Relaxed surfaces of SrTeO4 (Pbcn)

Miller indices refer to the conventional cell with roughly a = 5.6 Å, b = 13.1 Å, c = 5.0 Å. A slab's termination, or an adsorbate's site, needn't be the most stable one. Unless it was free, the lattice is the bulk crystal's, which may come from another functional.

A (111) slab (48 O, 12 Sr and 12 Te atoms), relaxed in r2SCAN with the first 24 atoms held:
72
Lattice="7.5268 0 0 3.3605 13.672 0 0 0 25.5929" pbc="T T F"
O 4.915 6.981 11.299
O 7.274 5.205 11.563
O 9.475 10.843 11.709
O 4.704 10.823 11.78
O 3.235 2.252 11.898
Te 5.409 5.415 12.148
Te 3.326 12.251 12.148
O 9.562 13.575 12.152
O 3.545 4.929 12.535
Sr 1.646 6.636 12.495
Sr 7.09 13.472 12.495
O 7.882 8.845 12.752
O 4.617 13.378 12.841
Sr 7.493 1.916 13.098
O 5.594 3.623 13.058
Sr 5.409 8.752 13.098
Te 3.729 3.137 13.445
O 2.937 8.649 13.441
Te 9.173 9.973 13.445
O 5.904 6.3 13.695
O 7.795 11.401 13.813
O 3.024 11.381 13.884
O 1.865 3.347 14.03
O 4.224 1.57 14.294
O 8.151 8.01 7.742
O 2.975 6.317 7.98
O 8.14 12.309 7.958
O 5.381 11.872 8.171
O 6.532 3.208 8.343
O 2.157 0.897 8.375
Te 8.835 6.602 8.694
Te 6.764 13.237 8.73
O 6.943 5.95 8.908
Sr 4.944 7.591 8.936
Sr 6.99 0.82 8.988
O 3.659 9.835 9.171
Sr 8.684 9.975 9.336
O 1.438 4.687 9.42
O 4.543 0.815 9.548
Sr 3.291 2.965 9.586
Te 7.098 4.161 9.806
O 6.256 9.621 9.816
Te 4.974 10.958 9.825
O 9.191 7.508 10.243
O 3.63 12.428 10.204
O 5.221 4.381 10.434
O 6.423 12.325 10.388
O 7.682 2.61 10.675
O 8.983 5.941 14.918
O 3.917 4.171 15.158
O 6.076 9.898 15.205
O 7.474 1.044 15.35
O 8.869 9.796 15.389
Te 2.041 4.391 15.787
Te 7.525 11.266 15.768
O 6.243 12.603 15.777
Sr 5.848 5.587 16.007
O 4.595 7.737 16.044
O 7.7 3.864 16.173
Sr 3.815 12.249 16.257
O 8.84 12.389 16.422
Sr 2.149 7.732 16.605
Sr 4.194 0.961 16.657
O 2.196 2.602 16.685
Te 7.831 1.95 16.899
Te 5.735 8.986 16.863
O 2.606 5.344 17.25
O 6.982 7.655 17.218
O 7.118 10.352 17.422
O 6.164 2.234 17.612
O 4.359 9.915 17.635
O 0.988 0.542 17.851

A (010) slab (16 O, 4 Sr and 4 Te atoms), relaxed in r2SCAN:
24
Lattice="5.0293 0 0 0 5.5999 0 0 0 26.3597" pbc="T T F"
O 3.152 1.254 7.733
O 4.392 4.345 7.733
Sr 1.257 2.8 7.913
Te 3.772 0 8.923
O 0.365 1.052 9.336
O 2.15 4.547 9.336
O 2.875 1.039 10.446
O 4.669 4.561 10.446
Te 1.257 0 10.818
O 0.664 1.206 12.087
Sr 3.772 2.8 12.076
O 1.85 4.394 12.087
Sr 1.257 0 14.284
O 3.179 1.594 14.272
O 4.365 4.006 14.272
Te 3.772 2.8 15.542
O 0.36 1.761 15.913
O 2.155 3.839 15.913
O 2.879 1.748 17.024
O 4.664 3.852 17.024
Te 1.257 2.8 17.437
Sr 3.772 0 18.446
O 0.637 1.545 18.627
O 1.877 4.054 18.627

A (110) slab (48 O, 12 Sr and 12 Te atoms), relaxed in r2SCAN:
72
Lattice="5.0293 0 0 0 14.2927 0 0 0 29.6304" pbc="T T F"
O 4.34 3.837 7.886
O 3.204 10.983 7.886
Sr 3.578 6.074 8.366
Sr 3.966 13.22 8.366
O 2.144 2.237 8.528
O 0.371 9.383 8.528
O 4.67 1.213 8.861
O 2.874 8.36 8.861
O 0.744 6.705 9.244
O 1.77 13.851 9.244
Te 3.758 2.931 9.365
Te 3.786 10.077 9.365
Te 1.265 1.225 9.972
Te 1.25 8.371 9.972
O 3.176 4.513 10.198
O 4.368 11.659 10.198
O 0.34 2.927 10.515
O 2.175 10.073 10.515
O 2.895 1.837 10.863
O 4.649 8.984 10.863
Sr 1.085 5.162 11.423
Sr 1.43 12.309 11.423
O 0.617 0.396 11.494
O 1.897 7.542 11.494
O 4.394 6.035 12.962
O 3.15 13.181 12.962
Sr 3.952 1.268 13.104
Sr 3.592 8.415 13.104
O 2.144 4.567 13.647
O 0.371 11.713 13.647
O 4.679 3.523 13.995
O 2.865 10.67 13.995
O 1.847 1.906 14.425
O 0.668 9.052 14.425
Te 3.767 5.256 14.51
Te 3.777 12.402 14.51
Te 1.262 3.52 15.121
Te 1.253 10.667 15.121
O 3.183 6.871 15.205
O 4.361 14.017 15.205
O 0.35 5.253 15.636
O 2.165 12.399 15.636
O 2.886 4.21 15.983
O 4.658 11.356 15.983
Sr 1.437 0.362 16.527
Sr 1.077 7.508 16.527
O 0.635 2.741 16.669
O 1.879 9.888 16.669
O 3.132 1.234 18.136
O 4.412 8.381 18.136
Sr 3.945 3.614 18.207
Sr 3.599 10.76 18.207
O 2.134 6.939 18.767
O 0.38 14.085 18.767
O 4.69 5.849 19.115
O 2.854 12.996 19.115
O 1.853 4.264 19.432
O 0.661 11.41 19.432
Te 3.78 0.405 19.659
Te 3.764 7.551 19.659
Te 1.271 5.846 20.266
Te 1.243 12.992 20.266
O 4.285 2.071 20.387
O 3.259 9.218 20.387
O 2.156 0.417 20.77
O 0.359 7.563 20.77
O 2.886 6.539 21.103
O 4.658 13.686 21.103
Sr 1.452 2.702 21.264
Sr 1.063 9.849 21.264
O 0.69 4.94 21.744
O 1.825 12.086 21.744

A (121) slab (64 O, 16 Sr and 16 Te atoms), relaxed in r2SCAN with the first 48 atoms held:
96
Lattice="7.5268 0 0 -0.8059 15.1303 0 0 0 30.3317" pbc="T T F"
Te 5.409 3.274 11.947
Sr 6.687 14.78 12.037
O 3.545 2.709 12.207
O 5.594 1.317 12.405
Sr 1.646 4.377 12.575
Te 3.729 0.753 12.665
O 1.948 8.65 12.812
O 4.704 8.614 12.876
O 3.418 14.159 13.117
O 1.865 0.817 13.282
O 0.355 6.462 13.349
Te 3.326 9.913 13.573
O 5.904 3.765 13.659
Sr 5.409 6.289 13.663
O 2.035 11.198 13.892
O 2.937 6.108 13.972
Sr -0.437 11.016 14.201
O 6.595 13.54 14.204
Te 1.646 7.392 14.291
O 4.617 10.844 14.514
O 3.913 1.358 14.581
O 1.555 3.146 14.747
O 0.268 8.692 14.988
O 3.024 8.655 15.052
Te 2.049 1.423 15.199
Sr 3.326 12.929 15.289
O 0.185 0.859 15.459
O 1.427 14.596 15.657
Sr 5.812 2.526 15.827
Te -0.437 14.032 15.917
O 1.344 6.763 16.128
O 6.115 6.8 16.064
O 0.057 12.309 16.369
O 5.225 14.097 16.535
O 4.521 4.611 16.601
Te -0.034 8.063 16.825
O 2.543 1.914 16.911
Sr 2.049 4.438 16.915
O 6.201 9.347 17.144
O 7.103 4.257 17.224
Te 5.812 5.542 17.543
Sr 3.729 9.166 17.453
O 3.235 11.69 17.456
O 1.257 8.993 17.766
O -0.253 14.638 17.833
O 5.721 1.296 17.999
O 4.435 6.841 18.24
O -0.337 6.805 18.304
O 5.979 2.16 7.789
O 0.969 6.688 8.08
O 3.081 4.666 8.203
Sr 3.502 1.952 8.682
Te 1.348 5.05 8.787
O 1.278 3.01 8.853
O 6.95 4.575 8.903
Te 6.939 2.538 9.304
Sr 4.857 6.043 9.416
O 0.602 10.868 9.485
O 5.388 10.406 9.602
O 7.445 0.881 9.875
O 5.122 2.799 10.093
O 3.648 8.216 10.136
Sr 1.166 8.237 10.266
O 1.719 5.603 10.494
Te 6.778 11.616 10.472
O 5.482 12.941 10.503
O 6.25 7.848 10.671
O 3.306 0.273 10.903
Te 4.981 9.161 11.006
Sr 2.864 12.801 11.075
O 7.238 3.236 11.254
O 0.413 12.655 11.519
O 4.864 5.012 11.561
O 3.642 10.529 11.726
O 6.444 10.345 11.872
Sr 0.058 11.191 18.506
Te 5.434 14.714 18.514
O 3.57 14.176 18.881
Sr 2.434 0.638 19.019
O 5.571 12.776 18.961
O 2.729 4.981 19.232
Te 3.651 12.16 19.165
O 5.527 4.882 19.358
O 1.255 2.715 19.558
O 4.328 10.559 19.72
O 1.962 12.291 19.886
O 6.849 0.166 20.144
Sr 6.325 2.603 20.1
Te 4.178 6.267 20.145
O 2.768 7.396 20.434
O 3.663 2.303 20.65
Te 2.448 3.705 20.62
Sr 0.447 6.632 20.669
O 5.597 7.061 20.97
O 3.822 4.879 21.48
O 1.065 4.397 21.625
